Relaxed structures from a DFT study of Mg on Ga's site at the coherent twin boundary on (111) in GaSb (F-43m)

They can include metastable forms and reference structures, such as a clean host or a free molecule. Learned potentials proposed many of the starting structures, and made any amorphous part.

A guest at one site (Ga119MgSb120, charge -1), relaxed in r2SCAN:
240
Lattice="13.009 -7.5107 0 0 15.0215 0 0 0 35.4334" pbc="T T T"
Sb 6.505 -3.756 2.641
Sb 10.842 -3.756 2.643
Sb 0 0 2.644
Sb 4.335 -0.001 2.643
Sb 8.672 0 2.631
Sb 2.167 3.755 2.643
Sb 6.503 3.755 2.642
Sb 10.841 3.756 2.644
Sb 0 7.512 2.642
Sb 4.336 7.511 2.631
Sb 8.673 7.51 2.643
Sb 2.168 11.267 2.644
Ga 8.674 -5.008 3.53
Ga 2.167 -1.251 3.535
Ga 6.508 -1.25 3.523
Ga 10.838 -1.25 3.523
Ga 0 2.503 3.535
Ga 4.336 2.503 3.53
Ga 8.673 2.5 3.523
Ga 2.171 6.261 3.523
Ga 6.502 6.26 3.523
Ga 10.842 6.26 3.535
Ga 0 10.015 3.53
Ga 4.337 10.011 3.523
Sb 8.675 -5.009 6.18
Sb 2.169 -1.253 6.185
Sb 6.511 -1.251 6.17
Sb 10.836 -1.246 6.17
Sb 0 2.504 6.185
Sb 4.333 2.501 6.18
Sb 8.669 2.497 6.171
Sb 2.172 6.264 6.171
Sb 6.497 6.26 6.171
Sb 10.839 6.258 6.185
Sb 0 10.017 6.18
Sb 4.339 10.007 6.171
Ga 10.841 -6.259 7.084
Ga 4.348 -2.51 7.051
Ga 8.676 -2.505 7.07
Ga 6.502 1.25 7.071
Ga 2.168 1.252 7.084
Ga 10.841 1.255 7.071
Ga 0 5.02 7.051
Ga 4.333 5.006 7.071
Ga 8.661 5 7.051
Ga 2.169 8.766 7.071
Ga 6.507 8.761 7.071
Ga 0 12.518 7.084
Sb 4.354 -2.515 9.71
Sb 8.679 -2.507 9.739
Sb 6.498 1.246 9.74
Sb 10.839 1.258 9.74
Sb -0.001 5.028 9.71
Sb 4.328 5.004 9.74
Sb 8.653 4.996 9.71
Sb 2.168 8.769 9.74
Sb 6.509 8.757 9.74
Sb 10.849 -6.265 9.751
Sb 2.158 1.246 9.751
Sb -0.001 12.528 9.751
Ga 13.008 -4.968 10.629
Ga 6.508 -1.259 10.626
Ga 10.842 -1.246 10.626
Ga 4.326 2.498 10.633
Ga 8.663 2.502 10.626
Ga 13.007 2.512 10.633
Ga 10.804 6.237 10.629
Ga 2.163 6.265 10.626
Ga 6.498 6.251 10.626
Ga 4.343 10.012 10.626
Ga 8.68 10.008 10.633
Ga 2.202 13.748 10.629
Sb 0 2.58 13.25
Sb 8.689 -5.017 13.285
Sb 2.234 -1.29 13.25
Sb 6.531 -1.262 13.278
Sb 10.836 -1.224 13.278
Sb 4.321 2.494 13.285
Sb 8.651 2.486 13.279
Sb 6.478 6.249 13.278
Sb 10.775 6.221 13.25
Sb 2.173 6.286 13.278
Sb 0 10.033 13.285
Sb 4.358 9.997 13.279
Ga 10.857 -3.725 14.139
Ga 4.355 -0.03 14.139
Ga 2.151 3.786 14.139
Ga 10.805 3.754 14.139
Ga 8.654 7.48 14.139
Ga 2.202 11.265 14.139
Ga 6.52 -3.765 14.154
Mg 0 0 14.165
Ga 8.672 0 14.158
Ga 6.488 3.746 14.154
Ga 0 7.528 14.154
Ga 4.336 7.511 14.158
Sb 6.506 -3.756 16.813
Sb 10.844 -3.766 16.807
Sb 4.326 0.002 16.807
Sb 8.672 0 16.817
Sb 2.165 3.744 16.807
Sb 6.503 3.755 16.814
Sb 10.848 3.763 16.807
Sb 0 7.512 16.813
Sb 4.336 7.51 16.817
Sb 8.683 7.513 16.807
Sb 2.16 11.274 16.807
Sb 0 0 16.907
Ga 10.851 -6.266 17.734
Ga 4.332 -2.502 17.688
Ga 8.681 -2.51 17.691
Ga 2.157 1.245 17.734
Ga 6.495 1.247 17.691
Ga 10.84 1.262 17.691
Ga -0.001 5.003 17.688
Ga 4.327 5.001 17.691
Ga 8.676 5.009 17.689
Ga 2.167 8.773 17.691
Ga 6.513 8.757 17.691
Ga -0.001 12.53 17.734
Sb 10.823 -6.248 20.383
Sb 4.335 -2.503 20.35
Sb 8.671 -2.504 20.353
Sb 2.186 1.262 20.384
Sb 6.505 1.254 20.353
Sb 10.842 1.25 20.353
Sb 0 5.006 20.35
Sb 4.338 5.007 20.353
Sb 8.674 5.008 20.35
Sb 2.166 8.761 20.353
Sb 6.504 8.765 20.353
Sb 0 12.497 20.384
Ga 2.167 -1.252 21.241
Ga 6.503 -1.251 21.234
Ga 10.84 -1.254 21.234
Ga 0 2.503 21.24
Ga 8.674 2.504 21.234
Ga 2.168 6.257 21.234
Ga 6.506 6.26 21.234
Ga 10.841 6.259 21.241
Ga 4.334 10.015 21.234
Ga 8.66 -5.001 21.257
Ga 4.348 2.51 21.257
Ga -0.001 10 21.257
Sb 8.665 -5.003 23.909
Sb 2.17 -1.253 23.897
Sb 6.504 -1.251 23.893
Sb 10.841 -1.253 23.892
Sb 0 2.506 23.897
Sb 4.344 2.508 23.909
Sb 8.674 2.504 23.893
Sb 2.169 6.258 23.893
Sb 6.505 6.26 23.893
Sb 10.839 6.258 23.897
Sb 0 10.005 23.909
Sb 4.336 10.015 23.893
Ga 6.498 -3.752 24.79
Ga 10.84 -3.755 24.785
Ga 0 0 24.782
Ga 4.337 0 24.785
Ga 8.672 0 24.781
Ga 2.169 3.756 24.785
Ga 6.511 3.759 24.79
Ga 10.84 3.754 24.785
Ga -0.001 7.503 24.79
Ga 4.336 7.51 24.781
Ga 8.671 7.511 24.785
Ga 2.168 11.265 24.785
Sb 6.502 -3.753 27.462
Sb 10.841 -3.754 27.459
Sb 0.001 0 27.457
Sb 4.338 0 27.459
Sb 8.673 0 27.457
Sb 2.169 3.756 27.459
Sb 6.508 3.758 27.462
Sb 10.841 3.755 27.459
Sb 0.001 7.507 27.462
Sb 4.337 7.511 27.457
Sb 8.673 7.511 27.459
Sb 2.169 11.266 27.459
Ga 8.673 -5.006 28.345
Ga 2.169 -1.251 28.346
Ga 10.841 -1.252 28.349
Ga 6.506 -1.249 28.349
Ga 0.001 2.504 28.346
Ga 4.338 2.505 28.345
Ga 8.675 2.503 28.349
Ga 2.171 6.259 28.349
Ga 6.506 6.261 28.349
Ga 10.842 6.26 28.346
Ga 0.001 10.014 28.345
Ga 4.336 10.014 28.349
Sb 8.673 -5.008 30.996
Sb 2.168 -1.252 30.998
Sb 6.505 -1.251 31
Sb 10.84 -1.252 31
Sb 0 2.503 30.998
Sb 4.336 2.503 30.996
Sb 8.673 2.503 31
Sb 2.169 6.259 31
Sb 6.504 6.259 31
Sb 10.841 6.259 30.998
Sb 0 10.015 30.996
Sb 4.336 10.014 31
Ga 10.841 -6.259 31.883
Ga 4.337 -2.503 31.883
Ga 8.673 -2.505 31.883
Ga 2.169 1.252 31.883
Ga 6.504 1.253 31.883
Ga 10.842 1.253 31.883
Ga 0 5.007 31.883
Ga 4.337 5.006 31.883
Ga 8.673 5.007 31.883
Ga 2.167 8.764 31.883
Ga 6.506 8.763 31.883
Ga 0 12.518 31.883
Sb 10.841 -6.259 34.537
Sb 4.336 -2.504 34.537
Sb 8.673 -2.505 34.535
Sb 2.168 1.251 34.537
Sb 6.503 1.252 34.536
Sb 10.842 1.253 34.536
Sb 0 5.007 34.537
Sb 4.336 5.005 34.536
Sb 8.672 5.007 34.537
Sb 2.167 8.764 34.536
Sb 6.506 8.763 34.536
Sb 0 12.518 34.537
Ga 6.505 -3.755 35.423
Ga 10.842 -3.756 35.424
Ga 0 0 35.425
Ga 4.336 0 35.424
Ga 8.673 0 35.415
Ga 2.168 3.755 35.424
Ga 6.504 3.755 35.423
Ga 10.841 3.756 35.424
Ga 0 7.511 35.423
Ga 4.337 7.511 35.415
Ga 8.674 7.511 35.424
Ga 2.168 11.267 35.425

A guest at one site (Ga119MgSb120, charge -1), relaxed in r2SCAN:
240
Lattice="13.009 -7.5107 0 0 15.0215 0 0 0 35.4334" pbc="T T T"
Sb 6.504 -3.755 2.636
Sb 10.849 -3.763 2.63
Sb 4.326 -0.002 2.629
Sb 8.673 0 2.64
Sb 2.161 3.747 2.63
Sb 6.506 3.756 2.636
Sb 10.844 3.766 2.63
Sb 0 7.51 2.636
Sb 4.337 7.511 2.64
Sb 8.684 7.508 2.63
Sb 2.165 11.277 2.629
Sb 0 0 2.728
Ga 8.677 -5.009 3.511
Ga 10.842 -1.262 3.513
Ga 6.496 -1.247 3.513
Ga 4.334 2.502 3.511
Ga 8.682 2.51 3.513
Ga 2.169 6.249 3.513
Ga 6.515 6.264 3.513
Ga 0.001 10.019 3.511
Ga 4.329 10.021 3.513
Ga 2.158 -1.245 3.555
Ga 0.001 2.491 3.555
Ga 10.853 6.266 3.555
Sb 8.674 -5.008 6.172
Sb 2.186 -1.262 6.203
Sb 6.505 -1.254 6.174
Sb 10.843 -1.25 6.174
Sb 0 2.524 6.203
Sb 4.335 2.503 6.172
Sb 8.671 2.505 6.174
Sb 10.823 6.249 6.203
Sb 2.166 6.261 6.174
Sb 6.504 6.256 6.174
Sb 0 10.016 6.172
Sb 4.339 10.016 6.174
Ga 10.842 -6.259 7.066
Ga 4.348 -2.509 7.083
Ga 8.676 -2.503 7.059
Ga 2.168 1.252 7.065
Ga 6.504 1.25 7.059
Ga 10.84 1.254 7.059
Ga 0.001 5.021 7.083
Ga 4.335 5.008 7.059
Ga 8.663 5.001 7.083
Ga 2.17 8.765 7.059
Ga 6.506 8.761 7.059
Ga 0.001 12.519 7.065
Sb 10.839 -6.258 9.742
Sb 8.674 -2.504 9.737
Sb 2.169 1.253 9.742
Sb 6.503 1.25 9.737
Sb 10.84 1.253 9.737
Sb 4.335 5.007 9.737
Sb 2.169 8.764 9.737
Sb 6.505 8.761 9.737
Sb 0 12.516 9.742
Sb 4.343 -2.508 9.753
Sb 0 5.015 9.754
Sb 8.666 5.003 9.754
Ga 8.671 -5.007 10.627
Ga 2.168 -1.253 10.627
Ga 6.509 -1.251 10.631
Ga 10.837 -1.248 10.631
Ga -0.001 2.504 10.627
Ga 4.336 2.504 10.627
Ga 8.67 2.498 10.631
Ga 2.171 6.262 10.631
Ga 6.499 6.259 10.631
Ga 10.839 6.258 10.627
Ga -0.001 10.013 10.627
Ga 4.337 10.009 10.631
Sb 8.672 -5.006 13.281
Sb 2.169 -1.252 13.28
Sb 6.507 -1.25 13.283
Sb 10.839 -1.25 13.283
Sb 0 2.504 13.281
Sb 4.338 2.504 13.281
Sb 8.673 2.501 13.283
Sb 2.171 6.26 13.283
Sb 6.503 6.26 13.283
Sb 10.841 6.259 13.281
Sb 0 10.013 13.281
Sb 4.337 10.012 13.283
Ga 6.504 -3.755 14.165
Ga 10.841 -3.756 14.164
Ga 0 0 14.165
Ga 4.336 0 14.164
Ga 8.672 0 14.171
Ga 2.168 3.755 14.164
Ga 6.505 3.756 14.165
Ga 10.841 3.755 14.164
Ga 0 7.51 14.165
Ga 4.336 7.511 14.171
Ga 8.673 7.511 14.164
Ga 2.168 11.266 14.164
Sb 6.504 -3.755 16.819
Sb 10.841 -3.756 16.819
Sb 0 0 16.82
Sb 4.337 0 16.819
Sb 8.673 0 16.824
Sb 2.169 3.755 16.819
Sb 6.506 3.756 16.819
Sb 10.841 3.755 16.819
Sb 0 7.51 16.819
Sb 4.337 7.511 16.824
Sb 8.673 7.511 16.819
Sb 2.168 11.266 16.819
Ga 10.84 -6.259 17.705
Ga 4.336 -2.503 17.705
Ga 8.672 -2.505 17.705
Ga 2.168 1.252 17.705
Ga 6.503 1.252 17.705
Ga 10.842 1.252 17.705
Ga 0 5.006 17.705
Ga 4.337 5.006 17.705
Ga 8.673 5.007 17.705
Ga 2.167 8.763 17.705
Ga 6.505 8.763 17.705
Ga 0 12.517 17.705
Sb 10.841 -6.259 20.359
Sb 4.336 -2.503 20.359
Sb 8.672 -2.505 20.358
Sb 2.169 1.252 20.359
Sb 6.504 1.253 20.358
Sb 10.842 1.251 20.358
Sb 0 5.006 20.359
Sb 4.337 5.006 20.358
Sb 8.674 5.007 20.359
Sb 2.167 8.762 20.358
Sb 6.505 8.764 20.358
Sb 0 12.517 20.359
Ga 8.673 -5.008 21.247
Ga 2.167 -1.252 21.245
Ga 6.504 -1.251 21.242
Ga 10.839 -1.253 21.243
Ga 0 2.502 21.246
Ga 4.336 2.503 21.247
Ga 8.674 2.502 21.243
Ga 2.169 6.258 21.243
Ga 6.504 6.26 21.242
Ga 10.841 6.259 21.245
Ga 0 10.014 21.247
Ga 4.335 10.013 21.242
Sb 8.672 -5.007 23.897
Sb 2.167 -1.251 23.896
Sb 10.839 -1.254 23.892
Sb 6.504 -1.249 23.892
Sb 0 2.502 23.896
Sb 4.338 2.504 23.897
Sb 8.676 2.502 23.892
Sb 2.171 6.257 23.892
Sb 6.505 6.262 23.892
Sb 10.842 6.259 23.896
Sb 0 10.013 23.897
Sb 4.334 10.013 23.892
Ga 6.499 -3.753 24.779
Ga 10.841 -3.756 24.788
Ga 0 -0.001 24.793
Ga 4.335 -0.001 24.788
Ga 8.672 -0.001 24.788
Ga 2.167 3.755 24.788
Ga 6.509 3.758 24.779
Ga 10.84 3.756 24.788
Ga 0 7.504 24.78
Ga 4.336 7.51 24.788
Ga 8.673 7.51 24.788
Ga 2.168 11.266 24.787
Sb 6.494 -3.749 27.445
Sb 6.517 3.762 27.445
Sb 0.001 7.498 27.445
Sb 10.841 -3.758 27.455
Sb 0.001 0 27.461
Sb 4.334 0.002 27.455
Sb 8.673 0 27.457
Sb 2.169 3.752 27.455
Sb 10.844 3.757 27.455
Sb 4.337 7.511 27.457
Sb 8.676 7.513 27.455
Sb 2.166 11.268 27.455
Ga 8.66 -4.998 28.328
Ga 10.841 -1.256 28.347
Ga 6.502 -1.248 28.347
Ga 4.352 2.512 28.328
Ga 8.679 2.505 28.347
Ga 2.171 6.255 28.347
Ga 6.509 6.263 28.347
Ga 0.001 9.999 28.328
Ga 4.333 10.016 28.347
Ga 2.169 -1.251 28.36
Ga 0.001 2.503 28.36
Ga 10.843 6.26 28.359
Sb 8.655 -4.997 30.968
Sb 10.84 -1.259 30.997
Sb 2.159 -1.247 31.006
Sb 6.498 -1.248 30.996
Sb 0 2.493 31.007
Sb 4.354 2.513 30.968
Sb 8.679 2.507 30.996
Sb 2.168 6.252 30.996
Sb 6.51 6.262 30.996
Sb 10.85 6.264 31.006
Sb 0 9.994 30.968
Sb 4.33 10.017 30.996
Ga 10.807 -6.239 31.881
Ga 4.328 -2.499 31.886
Ga 8.666 -2.502 31.878
Ga 10.844 1.245 31.878
Ga 2.203 1.272 31.88
Ga 6.51 1.258 31.878
Ga 0.001 4.997 31.886
Ga 4.344 5.008 31.878
Ga 8.682 5.012 31.886
Ga 2.166 8.756 31.878
Ga 6.5 8.768 31.878
Ga 0 12.478 31.88
Sb 10.775 -6.221 34.504
Sb 4.32 -2.494 34.54
Sb 8.651 -2.486 34.534
Sb 10.836 1.224 34.534
Sb 2.234 1.29 34.504
Sb 6.531 1.261 34.534
Sb 0 4.989 34.541
Sb 4.358 5.025 34.534
Sb 8.689 5.016 34.541
Sb 2.173 8.735 34.534
Sb 6.478 8.772 34.533
Sb 0 12.442 34.504
Ga 10.806 -3.754 35.395
Ga 6.489 -3.747 35.409
Mg 0 0 35.421
Ga 4.355 0.03 35.395
Ga 8.673 0 35.414
Ga 10.858 3.725 35.395
Ga 2.204 3.756 35.395
Ga 6.52 3.764 35.409
Ga 0 7.493 35.409
Ga 4.337 7.511 35.414
Ga 8.654 7.541 35.395
Ga 2.152 11.236 35.395
